Relaxed surfaces of NiNd2In (Cmcm)

Miller indices refer to the conventional cell with roughly a = 3.8 Å, b = 26.4 Å, c = 3.9 Å. A slab's termination, or an adsorbate's site, needn't be the most stable one. Unless it was free, the lattice is the bulk crystal's, which may come from another functional.

A (010) slab (2 In, 4 Nd and 2 Ni atoms), relaxed in PBEsol:
8
Lattice="3.7892 0 0 0 3.8741 0 0 0 26.5233" pbc="T T F"
Nd 0 2.906 7.847
In 1.895 0.969 9.659
Nd 0 2.906 11.621
Ni 1.895 0.969 12.55
Ni 1.895 2.906 13.974
Nd 0 0.969 14.902
In 1.895 2.906 16.865
Nd 0 0.969 18.676

A (111) slab (8 In, 16 Nd and 8 Ni atoms), relaxed in PBEsol:
32
Lattice="5.4191 0 0 1.3248 13.4706 0 0 0 24.8094" pbc="T T F"
Ni 0.581 1.303 7.947
Nd 3.299 2.086 7.932
In 0.601 4.03 8.027
Nd 3.312 5.82 8.409
In 3.324 10.276 8.629
Nd 6.032 8.419 8.671
Nd 6.03 12.182 8.86
Ni 3.29 13.073 8.896
Ni 3.357 0.878 10.421
Nd 0.649 1.798 10.541
In 3.341 3.717 10.812
Nd 0.63 5.706 10.947
Nd 3.345 8.044 11.173
In 6.051 9.994 11.44
Nd 3.349 11.93 11.538
Ni 6.065 12.827 11.636
Ni 0.679 0.644 13.173
Nd 3.395 1.541 13.272
In 0.692 3.476 13.37
Nd 3.399 5.427 13.637
Nd 6.114 7.764 13.863
In 3.403 9.753 13.997
Nd 6.095 11.672 14.268
Ni 3.387 12.592 14.389
Ni 3.454 0.398 15.914
Nd 0.714 1.289 15.95
Nd 0.712 5.052 16.138
In 3.42 3.195 16.18
Nd 3.432 7.651 16.401
In 6.143 9.441 16.782
Nd 3.445 11.385 16.877
Ni 6.163 12.168 16.862

A (101) slab (16 In, 32 Nd and 16 Ni atoms), relaxed in PBEsol:
64
Lattice="5.4191 0 0 0 26.8047 0 0 0 25.0011" pbc="T T F"
In 2.032 17.077 7.82
In 4.742 23.13 7.82
Nd 4.736 15.137 7.886
Nd 2.026 25.07 7.886
Ni 2.021 14.356 7.951
Ni 4.73 25.852 7.951
Nd 4.742 18.851 8.059
Nd 2.033 21.356 8.059
Ni 0.696 0.664 9.026
In 0.733 3.474 8.98
In 3.443 9.928 8.98
Ni 3.406 12.738 9.026
Nd 3.437 1.558 9.055
Nd 0.727 11.845 9.055
Nd 3.448 5.357 9.163
Nd 0.738 8.045 9.163
Ni 4.796 14.119 10.46
Nd 2.088 15.053 10.507
Nd 4.798 25.154 10.507
Ni 2.086 26.088 10.46
In 4.78 16.986 10.642
Nd 2.063 18.95 10.633
Nd 4.773 21.257 10.633
In 2.071 23.221 10.642
Nd 0.763 5.512 11.658
Nd 3.473 7.89 11.658
Ni 3.48 0.703 11.781
Nd 0.763 1.6 11.754
In 3.469 3.534 11.782
In 0.76 9.869 11.782
Nd 3.472 11.802 11.754
Ni 0.77 12.699 11.781
Ni 2.119 14.106 13.22
Nd 4.837 15.003 13.247
In 2.13 16.936 13.22
In 4.84 23.271 13.22
Nd 2.127 25.204 13.247
Ni 4.829 26.101 13.22
Nd 4.836 18.915 13.343
Nd 2.126 21.292 13.343
In 0.819 3.583 14.359
Nd 3.536 5.548 14.368
Nd 0.826 7.855 14.368
In 3.529 9.819 14.359
Ni 0.804 0.717 14.541
Nd 3.511 1.651 14.494
Nd 0.801 11.751 14.494
Ni 3.513 12.686 14.541
Nd 2.152 18.76 15.838
Nd 4.861 21.447 15.838
Nd 2.162 14.96 15.946
Nd 4.872 25.247 15.946
Ni 4.903 14.067 15.975
In 4.866 16.876 16.021
In 2.156 23.331 16.021
Ni 2.193 26.14 15.975
Nd 0.857 5.449 16.942
Nd 3.567 7.953 16.942
Ni 3.578 0.953 17.05
Ni 0.869 12.449 17.05
Nd 0.863 1.735 17.115
Nd 3.573 11.668 17.115
In 3.567 3.675 17.181
In 0.857 9.727 17.181

A (170) slab (8 In, 16 Nd and 8 Ni atoms), relaxed in PBEsol:
32
Lattice="3.8741 0 0 0 18.855 0 0 0 24.6057" pbc="T T F"
Nd 2.906 2.298 7.986
Nd 2.906 7.557 8.227
Ni 2.906 18.284 8.22
In 0.969 4.945 8.281
Nd 0.969 10.902 8.36
Nd 0.969 16.295 8.416
In 2.906 13.494 8.572
Ni 0.969 0.555 8.882
Ni 2.906 15.745 10.3
In 0.969 2.659 10.647
Nd 2.906 5.322 10.905
Nd 2.906 18.723 10.89
In 2.906 11.111 10.952
Nd 0.969 8.359 11.133
Nd 0.969 13.763 11.238
Ni 0.969 16.7 11.411
Ni 2.906 13.014 13.195
Nd 2.906 15.951 13.368
Nd 2.906 2.501 13.473
Nd 0.969 5.538 13.7
Nd 0.969 10.991 13.715
In 0.969 18.603 13.654
In 2.906 8.201 13.958
Ni 0.969 13.969 14.306
Ni 2.906 10.304 15.723
In 0.969 16.22 16.033
Nd 2.906 13.419 16.19
Nd 2.906 18.812 16.245
In 2.906 5.914 16.325
Nd 0.969 3.302 16.379
Ni 0.969 11.43 16.386
Nd 0.969 8.561 16.619
